Relaxed structures from a DFT study of Ni on Hf's site in HfO2 (P21/c)

They can include metastable forms, forms that only their symmetry keeps from distorting, and reference structures, such as a clean host or a free molecule. Many lattices were held, and may come from another functional. Learned potentials proposed many of the starting structures, and made any amorphous part.

A supercell with the defect (47 Hf, 1 Ni and 96 O atoms, charge +1, net moment 3 μB), relaxed in HSE06:
144
Lattice="-4.2489 10.3633 -5.2169 4.2489 10.3633 5.2169 11.0918 -5.1816 -5.2374" pbc="T T T"
Ni 7.783 5.222 -8.616
O 6.268 6.421 -8.086
O 6.625 3.782 -7.669
O 6.622 9.001 -7.724
O 8.473 6.022 -7.09
O 3.388 6.077 -7.054
O 8.488 11.221 -7.056
O 8.476 0.849 -7.027
Hf 5.092 4.949 -6.771
Hf 5.08 10.155 -6.747
Hf 7.303 2.358 -6.296
Hf 7.308 7.549 -6.349
Hf 2.196 7.559 -6.313
O 9.065 -1.761 -6.038
O 3.903 3.473 -6.015
O 9.023 3.456 -6.021
O 9.022 8.63 -6.043
O -1.206 8.654 -6.012
O 3.906 8.655 -6.029
O 10.685 -3.772 -5.541
O 10.849 6.429 -5.359
O 5.749 6.45 -5.4
O 10.866 11.663 -5.356
O 10.856 1.238 -5.345
O 5.733 1.253 -5.332
O 0.616 6.457 -5.333
O 0.601 11.637 -5.325
O 5.742 11.625 -5.341
O 6.211 3.926 -5.095
O 1.1 9.122 -5.112
O 6.227 9.108 -5.123
O 8.065 6.867 -4.479
O 8.049 1.715 -4.41
O 2.946 6.898 -4.44
O -2.269 11.986 -4.433
O 2.923 12.092 -4.421
O 8.069 12.081 -4.434
Hf 4.661 7.995 -4.156
Hf 9.76 7.981 -4.157
Hf 9.747 -2.375 -4.114
Hf 4.647 2.811 -4.137
Hf 9.764 2.799 -4.14
Hf -0.485 8.007 -4.137
Hf -0.385 13.198 -4.12
Hf 4.652 13.175 -4.14
Hf 9.795 13.217 -4.128
Hf 6.865 0.217 -3.698
Hf 11.985 0.206 -3.713
Hf 1.758 5.419 -3.713
Hf 6.882 5.393 -3.716
Hf 11.98 5.389 -3.717
Hf 1.766 10.578 -3.698
Hf 6.886 10.589 -3.707
Hf 11.977 10.58 -3.708
Hf 6.868 15.763 -3.701
O 8.584 -0.865 -3.421
O 3.458 4.299 -3.403
O 8.59 4.3 -3.414
O -1.673 9.506 -3.386
O 3.476 9.488 -3.419
O 8.585 9.471 -3.419
O 3.476 14.684 -3.411
O 8.563 14.654 -3.41
O 5.312 6.51 -2.757
O 5.302 1.336 -2.72
O 10.431 1.319 -2.735
O 0.188 6.524 -2.723
O 10.422 6.508 -2.743
O 0.19 11.708 -2.728
O 5.309 11.698 -2.735
O 10.422 11.676 -2.74
O 5.306 16.882 -2.727
O 5.782 -1.331 -2.506
O 5.778 3.85 -2.494
O 10.904 3.838 -2.508
O 0.673 3.87 -2.52
O 0.647 9.034 -2.506
O 5.784 9.028 -2.506
O 10.907 9.018 -2.514
O 0.675 14.216 -2.507
O 5.779 14.214 -2.502
O 2.496 0.89 -1.765
O 7.61 0.873 -1.809
O 12.726 6.039 -1.836
O 2.504 6.057 -1.827
O 7.625 6.066 -1.835
O 2.496 11.228 -1.812
O 7.621 11.239 -1.821
O 2.498 16.441 -1.81
Hf 4.225 -0.213 -1.524
Hf -0.898 4.974 -1.53
Hf 4.221 4.978 -1.545
Hf 9.336 4.962 -1.539
Hf -0.886 10.124 -1.524
Hf 4.221 10.145 -1.535
Hf 9.339 10.148 -1.544
Hf -0.892 15.332 -1.52
Hf 4.223 15.337 -1.531
Hf 1.34 2.442 -1.177
Hf 6.447 2.377 -1.095
Hf 11.564 2.365 -1.088
Hf 1.326 7.549 -1.087
Hf 11.549 7.546 -1.102
Hf 6.453 7.562 -1.104
Hf 1.325 12.73 -1.087
Hf 6.444 12.739 -1.095
Hf 1.345 17.928 -1.078
O 13.302 3.434 -0.821
O 3.045 3.464 -0.776
O 8.151 3.47 -0.805
O 3.04 8.639 -0.808
O 8.157 8.656 -0.8
O 3.031 13.835 -0.813
O 4.887 6.443 -0.136
O 9.987 6.441 -0.129
O 4.874 11.623 -0.13
O 0.271 3.894 0.124
O 5.353 3.935 0.12
O 10.468 3.923 0.099
O 0.245 9.09 0.114
O 5.348 9.112 0.115
O 10.477 9.106 0.096
O 0.225 14.304 0.107
O 5.344 14.302 0.097
O 0.197 19.709 0.216
O 2.087 6.858 0.782
O 7.188 6.912 0.789
O 12.289 6.905 0.79
O 2.064 12.08 0.791
O 7.173 12.082 0.804
O 2.053 17.287 0.814
Hf 3.788 7.974 1.068
Hf 8.904 7.998 1.073
Hf 3.775 13.177 1.054
Hf 6.024 5.42 1.517
Hf 6.005 10.576 1.515
O 2.57 4.211 1.827
O 2.605 9.467 1.799
O 7.717 9.498 1.818
O 2.611 14.679 1.804
O 4.436 6.502 2.48
O 4.453 11.714 2.468
O 4.916 9.019 2.738
Hf 3.335 10.104 3.671
